Relaxed structures from a DFT study of the Ga vacancy at the Ga core of the 90° Shockley partial in GaAs (F-43m)

They can include metastable forms and reference structures, such as a clean host or a free molecule. Learned potentials proposed many of the starting structures, and made any amorphous part.

The defect in the dipole's cell (As288Ga287, charge +2, net moment 1 μB), relaxed in r2SCAN:
575
Lattice="19.6274 -19.6999 0.0151 21.968 19.6999 -0.0305 0 0 16.0337" pbc="T T T"
As 15.693 -13.54 0.008
Ga 18.014 -12.714 0.008
As 10.983 -10.273 0.021
As 17.974 -10.253 0.005
Ga 20.293 -9.437 0.003
As 20.32 -6.977 0.001
As 27.202 -6.973 0
Ga 22.637 -6.153 -0.002
Ga 29.507 -6.184 0.019
Ga 8.657 -6.083 0.016
As 29.564 -3.729 0.011
As 8.645 -3.595 0.02
Ga 3.872 -2.865 0.009
Ga 11.002 -2.705 0.009
As 3.629 -0.401 0.003
Ga 8.238 0.555 0.012
As 35.464 2.821 -0.001
As 7.7 2.955 -0.001
Ga 16.529 3.694 -0.001
Ga 23.442 3.708 -0.013
Ga 37.78 3.704 -0.017
As 16.661 6.145 0.004
As 30.598 6.093 0.027
As 23.569 6.164 -0.007
Ga 32.94 6.939 -0.002
Ga 12.142 7.034 -0.008
Ga 18.967 6.968 -0.003
Ga 25.906 6.979 -0.002
As 19.015 9.423 0.001
As 25.959 9.446 -0.005
As 12.142 9.453 0.001
Ga 14.441 10.229 0.03
Ga 21.318 10.259 -0.008
Ga 28.291 10.272 0.008
As 21.3 12.719 -0.013
As 28.297 12.751 -0.006
Ga 16.704 13.474 -0.011
Ga 23.608 13.547 -0.016
As 23.525 16.007 -0.027
Ga 18.876 16.8 -0.025
Ga 30.581 3.609 0.081
As 14.417 12.664 0.07
Ga 31.88 -3.008 0.214
As 32.441 -0.62 0.723
As 34.741 -0.613 1.735
As 12.263 -3.651 1.937
As 28.77 -0.47 1.944
As 14.944 -0.389 1.942
Ga 24.28 0.427 1.923
Ga 39.336 0.431 1.948
As 22.049 19.28 1.943
As 17.017 -16.819 2.002
Ga 19.323 -15.988 2.002
As 19.19 -13.535 2.006
As 26.058 -13.483 1.992
Ga 14.48 -12.757 2.013
Ga 21.494 -12.716 2.002
As 14.469 -10.274 2.007
As 21.447 -10.26 2.004
As 28.308 -10.222 1.998
Ga 30.617 -9.475 2.009
Ga 9.817 -9.42 2.028
Ga 16.802 -9.441 2.011
Ga 23.748 -9.434 2
As 30.61 -7.054 2.011
As 16.833 -6.968 2.009
As 23.767 -6.98 2.001
As 9.836 -6.927 2.02
Ga 19.17 -6.156 2.005
Ga 26.069 -6.163 2
Ga 12.186 -6.122 1.978
As 5.088 -3.656 2.021
As 19.277 -3.693 2.001
As 26.153 -3.707 1.995
Ga 35.119 -3.031 2.005
Ga 21.617 -2.864 1.993
Ga 28.461 -2.926 2.01
Ga 7.419 -2.787 2.031
Ga 14.641 -2.847 1.986
As 21.91 -0.413 1.964
Ga 4.778 0.444 2.014
Ga 17.318 0.422 1.96
Ga 11.05 0.628 1.981
As 4.278 2.874 1.991
As 17.652 2.862 1.991
As 24.605 2.871 1.98
As 10.876 3.038 1.995
Ga 34.167 3.562 2.004
Ga 19.977 3.695 1.989
Ga 26.988 3.664 1.992
Ga 6.513 3.785 1.973
Ga 13.183 3.786 2.014
As 20.106 6.149 1.998
As 27.076 6.133 1.996
As 34.107 6.06 1.992
As 13.248 6.218 2.007
Ga 29.429 6.928 2.036
Ga 15.554 6.979 2.011
Ga 22.422 6.986 1.996
Ga 8.702 7.055 1.961
As 15.579 9.417 2.025
As 22.475 9.446 1.997
As 29.461 9.417 2.011
Ga 17.872 10.24 2.005
Ga 24.794 10.273 1.996
As 17.847 12.69 2.003
As 24.788 12.739 1.99
Ga 20.135 13.526 1.991
Ga 27.111 13.575 1.995
As 20.039 15.982 1.977
Ga 22.324 16.818 1.969
Ga 32.899 -6.287 2.116
As 7.231 -0.309 2.11
As 31.707 2.767 2.134
As 32.863 -3.859 2.24
Ga 31.024 0.396 2.446
As 38.127 -0.427 3.896
Ga 27.614 0.405 3.898
Ga 35.729 0.414 3.869
As 20.469 -16.828 4.009
Ga 22.754 -15.992 4.013
As 15.691 -13.548 4.013
As 22.633 -13.543 4.012
Ga 18.014 -12.722 4.01
Ga 24.914 -12.706 4.011
As 10.985 -10.287 4.025
As 17.975 -10.26 4.012
As 24.868 -10.263 4.01
Ga 27.157 -9.452 4.005
Ga 13.313 -9.428 4.016
Ga 20.295 -9.441 4.009
As 20.32 -6.981 4.008
As 27.156 -7.023 4.008
As 13.335 -6.944 4.008
Ga 29.466 -6.317 4.013
Ga 22.635 -6.156 4.005
Ga 8.676 -6.052 4.028
Ga 15.679 -6.128 4.016
As 29.457 -3.905 4
As 36.259 -3.761 4.025
As 15.769 -3.652 4.023
As 22.737 -3.697 3.999
As 8.693 -3.541 4.031
Ga 3.827 -2.877 4.004
Ga 11.153 -2.869 3.974
Ga 18.14 -2.861 4.01
Ga 25.054 -2.873 3.996
As 11.781 -0.461 3.963
As 3.544 -0.415 3.969
As 18.4 -0.408 4.006
As 25.302 -0.418 3.969
Ga 1.199 0.423 3.967
Ga 14.058 0.446 4.046
Ga 20.782 0.42 3.984
As 28.129 2.825 4.02
As 14.276 2.893 3.994
As 21.107 2.866 3.99
As 35.439 2.853 3.989
As 7.56 3.021 4.012
Ga 16.576 3.704 4.005
Ga 23.452 3.698 3.986
Ga 37.781 3.694 3.971
Ga 9.799 3.911 4.011
As 16.672 6.151 4.012
As 23.576 6.158 3.995
As 9.829 6.314 3.979
Ga 32.941 6.922 4.006
Ga 12.134 7.044 4.003
Ga 18.976 6.969 4.003
Ga 25.912 6.977 3.997
As 19.015 9.419 4.004
As 25.965 9.447 3.997
As 12.134 9.467 4.01
Ga 14.445 10.209 4.036
Ga 21.315 10.255 4
Ga 28.298 10.278 4.007
As 21.291 12.711 3.995
As 28.31 12.763 3.997
Ga 16.704 13.489 4.014
Ga 23.595 13.535 3.989
As 23.494 15.991 3.977
Ga 18.878 16.819 3.972
Ga 30.563 3.601 4.129
As 30.591 6.085 4.069
As 14.434 12.636 4.077
Ga 31.669 -3.033 4.242
Ga 8.11 0.647 4.271
As 31.142 -0.632 4.77
Ga 10.284 0.671 5.44
As 28.831 -0.616 5.756
As 34.802 -0.478 5.917
Ga 39.295 0.418 5.916
As 10.925 2.985 5.938
As 22.034 19.286 5.942
As 16.988 -16.829 6.012
Ga 19.301 -16 6.016
As 19.177 -13.545 6.019
As 26.045 -13.487 6.035
Ga 14.52 -12.719 6.023
Ga 21.482 -12.724 6.021
As 14.491 -10.251 6.02
As 21.437 -10.268 6.018
As 28.304 -10.216 6.017
Ga 30.612 -9.461 6.03
Ga 9.817 -9.433 6.029
Ga 16.819 -9.429 6.017
Ga 23.737 -9.443 6.018
As 16.846 -6.963 6.016
As 23.754 -6.992 6.014
As 30.609 -7.034 6.037
As 9.831 -6.942 6.027
Ga 19.179 -6.152 6.014
Ga 26.056 -6.192 6.015
Ga 12.177 -6.114 6.03
As 5.014 -3.716 6.009
As 19.287 -3.691 6.011
As 26.116 -3.747 6.01
As 12.231 -3.629 6.045
Ga 28.418 -3.02 5.985
Ga 21.624 -2.863 6.007
Ga 35.097 -2.941 6.013
Ga 7.317 -2.847 6.008
As 6.801 -0.422 6.043
As 21.888 -0.41 6.005
Ga 4.513 0.42 6.04
Ga 24.235 0.437 5.989
As 4.238 2.875 6.017
As 17.673 2.863 6.01
As 24.58 2.877 6.003
Ga 19.994 3.692 6.002
Ga 26.95 3.689 5.996
Ga 34.249 3.678 6.034
Ga 6.481 3.778 6.03
Ga 13.204 3.772 5.979
As 20.109 6.147 6.006
As 27.061 6.148 6.009
As 34.163 6.138 6.008
As 13.252 6.204 5.995
Ga 15.555 6.981 6.017
Ga 22.424 6.974 6.001
Ga 29.411 6.951 6.045
Ga 8.691 7.058 5.996
As 15.579 9.418 6.038
As 22.467 9.432 6.003
As 29.452 9.427 6.019
Ga 17.876 10.23 6.009
Ga 24.784 10.248 6.001
As 17.853 12.675 6.007
As 24.76 12.708 5.994
Ga 20.134 13.532 5.997
Ga 27.075 13.527 5.994
As 20.031 15.99 5.982
Ga 22.316 16.824 5.979
Ga 32.908 -6.278 6.09
Ga 14.626 -2.826 6.054
Ga 17.314 0.423 6.057
As 31.913 2.82 6.147
As 32.879 -3.845 6.168
As 14.926 -0.365 6.164
Ga 32.565 0.441 6.45
As 10.234 -0.417 7.654
Ga 10.836 -2.829 7.946
As 25.459 -0.416 7.928
Ga 27.867 0.419 7.891
Ga 35.962 0.385 7.876
Ga 9.858 3.827 7.946
As 20.458 -16.829 8.029
Ga 22.745 -15.993 8.037
As 15.694 -13.544 8.03
As 22.637 -13.539 8.03
Ga 18.015 -12.719 8.028
Ga 24.917 -12.684 8.038
As 10.983 -10.28 8.037
As 17.976 -10.258 8.024
As 24.886 -10.238 8.028
Ga 13.313 -9.437 8.029
Ga 20.294 -9.438 8.023
Ga 27.182 -9.416 8.026
As 13.346 -6.958 8.024
As 20.322 -6.978 8.019
As 27.201 -6.972 8.023
Ga 8.603 -6.156 8.027
Ga 22.638 -6.151 8.018
Ga 29.508 -6.185 8.034
Ga 15.69 -6.148 8.028
As 36.25 -3.787 8.002
As 8.521 -3.693 8.016
As 15.791 -3.681 8.036
As 22.747 -3.689 8.012
As 29.565 -3.729 8.026
Ga 3.823 -2.884 8.022
Ga 18.153 -2.874 8.025
Ga 25.067 -2.859 8.008
As 38.272 -0.434 7.961
Ga 1.144 0.415 8.028
Ga 7.916 0.412 8.031
Ga 20.774 0.42 8.018
As 35.464 2.818 8.017
As 7.642 2.88 7.986
As 21.1 2.865 8.016
As 28.165 2.854 7.978
As 14.299 3.019 8.011
Ga 16.612 3.745 8.01
Ga 23.442 3.702 8.01
Ga 37.78 3.7 8.004
As 30.596 6.09 8.043
As 9.836 6.248 7.98
As 16.689 6.182 8.02
As 23.563 6.156 8.012
Ga 32.94 6.933 8.013
Ga 12.133 7.019 7.997
Ga 18.99 6.987 8.012
Ga 25.899 6.964 8.016
As 12.136 9.442 8.005
As 19.02 9.435 8.017
As 25.943 9.425 8.012
Ga 14.436 10.225 8.043
Ga 28.271 10.237 8.024
Ga 21.319 10.259 8.007
As 21.289 12.715 8.003
As 28.252 12.704 8.005
Ga 16.704 13.473 8.005
Ga 23.592 13.533 7.999
As 23.489 15.99 7.988
Ga 18.877 16.801 7.993
As 3.493 -0.427 8.075
As 18.422 -0.422 8.053
Ga 30.58 3.607 8.096
As 14.415 12.661 8.084
Ga 31.882 -3.008 8.229
Ga 13.856 0.636 8.181
As 32.446 -0.62 8.738
Ga 11.418 0.649 9.45
As 34.745 -0.615 9.753
As 12.18 -3.56 9.945
Ga 24.29 0.427 9.946
As 10.963 3.013 9.934
As 17.01 -16.823 10.03
Ga 19.314 -15.99 10.035
As 19.186 -13.538 10.032
As 26.072 -13.532 10.023
Ga 14.478 -12.762 10.034
Ga 21.489 -12.716 10.032
As 14.47 -10.28 10.033
As 21.446 -10.261 10.026
As 28.312 -10.248 10.02
Ga 30.615 -9.483 10.02
Ga 9.816 -9.428 10.042
Ga 16.804 -9.45 10.03
Ga 23.746 -9.431 10.029
As 30.609 -7.061 10.024
As 16.84 -6.98 10.031
As 23.768 -6.978 10.022
As 9.826 -6.939 10.027
Ga 19.175 -6.163 10.026
Ga 26.07 -6.162 10.022
Ga 12.158 -6.063 9.993
As 5.03 -3.699 10.029
As 19.288 -3.701 10.027
As 26.156 -3.707 10.013
Ga 35.12 -3.034 10.023
Ga 7.348 -2.861 10.048
Ga 21.625 -2.865 10.015
Ga 28.464 -2.927 10.026
Ga 14.593 -2.826 10.007
As 28.773 -0.471 9.957
As 21.926 -0.415 9.995
Ga 39.323 0.427 9.992
As 4.289 2.869 10.018
As 17.645 2.866 10.029
As 24.606 2.871 10.003
Ga 34.165 3.56 10.022
Ga 6.558 3.72 9.998
Ga 19.973 3.692 10.02
Ga 26.989 3.663 10.012
Ga 13.205 3.876 10.001
As 20.102 6.147 10.018
As 27.074 6.13 10.015
As 34.105 6.059 10.011
As 13.264 6.283 10.018
Ga 8.714 7.02 9.998
Ga 15.572 7.007 10.026
Ga 22.417 6.979 10.016
As 15.587 9.438 10.041
As 22.465 9.437 10.015
As 29.458 9.409 10.029
Ga 17.879 10.251 10.023
Ga 24.782 10.256 10.014
As 17.848 12.697 10.022
As 24.764 12.717 10.007
Ga 20.136 13.528 10.012
Ga 27.082 13.538 10.011
As 20.036 15.982 10
Ga 22.32 16.815 9.999
As 22.03 19.275 10.013
Ga 32.899 -6.291 10.132
As 7.064 -0.401 10.139
As 14.892 -0.373 10.147
Ga 4.671 0.426 10.066
Ga 17.291 0.427 10.056
Ga 29.428 6.924 10.055
As 31.706 2.767 10.151
As 32.863 -3.861 10.257
Ga 31.026 0.396 10.46
As 11.068 -0.206 11.736
As 38.114 -0.43 11.93
Ga 27.624 0.405 11.915
Ga 35.72 0.413 11.893
As 20.486 -16.827 12.035
Ga 22.776 -15.997 12.036
As 15.688 -13.552 12.033
As 22.644 -13.548 12.034
Ga 18.01 -12.724 12.032
Ga 24.932 -12.723 12.029
As 10.981 -10.282 12.043
As 17.976 -10.265 12.031
As 24.877 -10.277 12.027
Ga 27.166 -9.463 12.024
Ga 13.302 -9.409 12.025
Ga 20.293 -9.444 12.029
As 20.324 -6.986 12.027
As 27.159 -7.032 12.024
As 13.32 -6.917 12.009
Ga 29.469 -6.322 12.029
Ga 22.637 -6.155 12.024
Ga 8.66 -6.085 12.034
Ga 15.674 -6.132 12.025
As 29.458 -3.91 12.016
As 36.258 -3.761 12.047
As 15.753 -3.663 12.021
As 22.745 -3.698 12.018
As 8.655 -3.596 12.022
Ga 3.842 -2.887 12.04
Ga 18.128 -2.871 12.022
Ga 25.06 -2.871 12.014
Ga 11.02 -2.693 11.951
As 18.42 -0.42 12.045
As 25.315 -0.419 11.987
Ga 1.215 0.424 12.03
Ga 20.797 0.42 12.013
Ga 8.393 0.546 12.022
As 28.133 2.825 12.038
As 7.732 2.928 11.991
As 14.185 2.946 12.023
As 21.102 2.866 12.019
As 35.433 2.852 12.01
Ga 16.517 3.694 12.023
Ga 23.448 3.698 12.01
Ga 37.775 3.692 11.994
As 16.657 6.147 12.031
As 9.872 6.239 11.987
As 23.571 6.157 12.016
Ga 32.94 6.925 12.024
Ga 18.964 6.964 12.021
Ga 25.908 6.973 12.016
Ga 12.139 7.065 12.028
As 19.012 9.417 12.023
As 25.958 9.441 12.015
As 12.135 9.482 12.027
Ga 21.313 10.252 12.02
Ga 28.29 10.268 12.025
As 21.292 12.71 12.016
As 28.296 12.748 12.011
Ga 16.704 13.491 12.035
Ga 23.597 13.533 12.013
As 23.503 15.99 12.004
Ga 18.878 16.819 11.996
As 3.571 -0.425 12.063
Ga 13.6 0.542 12.087
Ga 30.564 3.602 12.147
Ga 9.981 3.81 12.08
As 30.591 6.087 12.088
Ga 14.449 10.214 12.056
As 14.435 12.639 12.096
Ga 31.669 -3.036 12.259
As 31.144 -0.633 12.785
As 28.835 -0.618 13.774
As 34.792 -0.48 13.937
Ga 39.294 0.421 13.942
As 16.993 -16.827 14.03
Ga 19.307 -15.998 14.032
As 19.179 -13.544 14.037
As 26.091 -13.528 14.026
Ga 14.515 -12.714 14.036
Ga 21.485 -12.725 14.034
As 21.439 -10.269 14.034
As 14.487 -10.246 14.025
As 28.318 -10.24 14.027
Ga 9.818 -9.42 14.049
Ga 16.816 -9.43 14.031
Ga 23.74 -9.444 14.026
As 16.844 -6.967 14.024
As 23.756 -6.993 14.028
As 9.833 -6.927 14.041
Ga 19.178 -6.157 14.026
Ga 26.058 -6.193 14.028
Ga 12.16 -6.053 14.015
As 5.08 -3.676 14.038
As 19.288 -3.699 14.018
As 26.118 -3.748 14.026
As 12.176 -3.558 14.002
Ga 28.42 -3.022 14.001
Ga 21.625 -2.867 14.02
Ga 35.093 -2.942 14.032
Ga 7.415 -2.84 14.037
Ga 14.572 -2.842 14.025
As 7.216 -0.366 14.017
As 14.8 -0.377 14.032
As 21.913 -0.416 14.018
Ga 4.766 0.437 14.025
Ga 17.237 0.427 14.025
Ga 24.252 0.437 14.005
As 10.942 2.716 13.995
As 4.317 2.871 14.014
As 17.625 2.861 14.025
As 24.587 2.879 14.02
Ga 6.584 3.721 14.003
Ga 19.963 3.689 14.021
Ga 26.955 3.692 14.014
Ga 13.057 3.816 14.007
As 20.098 6.145 14.024
As 34.16 6.141 14.026
As 13.25 6.235 14.022
As 27.064 6.152 14.027
Ga 8.736 7.026 13.998
Ga 15.55 6.985 14.038
Ga 22.419 6.977 14.02
As 22.472 9.438 14.022
As 29.455 9.436 14.038
Ga 17.877 10.233 14.028
Ga 24.792 10.262 14.021
As 17.857 12.677 14.026
As 24.784 12.727 14.015
Ga 20.138 13.534 14.017
Ga 27.107 13.556 14.017
As 20.04 15.992 14.004
Ga 22.328 16.823 14.004
As 22.035 19.283 13.978
Ga 30.617 -9.461 14.053
As 30.609 -7.035 14.057
Ga 32.908 -6.278 14.109
Ga 34.245 3.68 14.052
Ga 29.413 6.958 14.065
As 15.582 9.422 14.059
As 32.876 -3.846 14.187
As 31.911 2.821 14.165
Ga 32.558 0.442 14.469
As 10.967 -0.228 15.808
As 25.464 -0.417 15.947
Ga 27.87 0.418 15.909
Ga 35.953 0.388 15.891
Ga 9.952 3.835 15.882
As 20.487 -16.825 16.029
Ga 22.779 -15.997 16.027
As 22.651 -13.542 16.032
Ga 24.932 -12.69 16.014
As 24.892 -10.242 16.027
Ga 13.313 -9.427 16.03
Ga 27.186 -9.417 16.025
As 13.341 -6.948 16.005
Ga 15.686 -6.143 16.028
As 36.249 -3.786 16.019
As 15.782 -3.678 16.01
As 22.746 -3.691 16.027
Ga 18.144 -2.876 16.019
Ga 25.066 -2.86 16.023
As 18.418 -0.424 15.998
As 38.259 -0.436 15.974
Ga 1.227 0.425 16.011
Ga 20.771 0.421 16.003
Ga 13.711 0.544 16.017
As 21.098 2.866 16.02
As 28.168 2.854 15.995
As 14.189 2.955 16.005
As 9.858 6.254 16.012
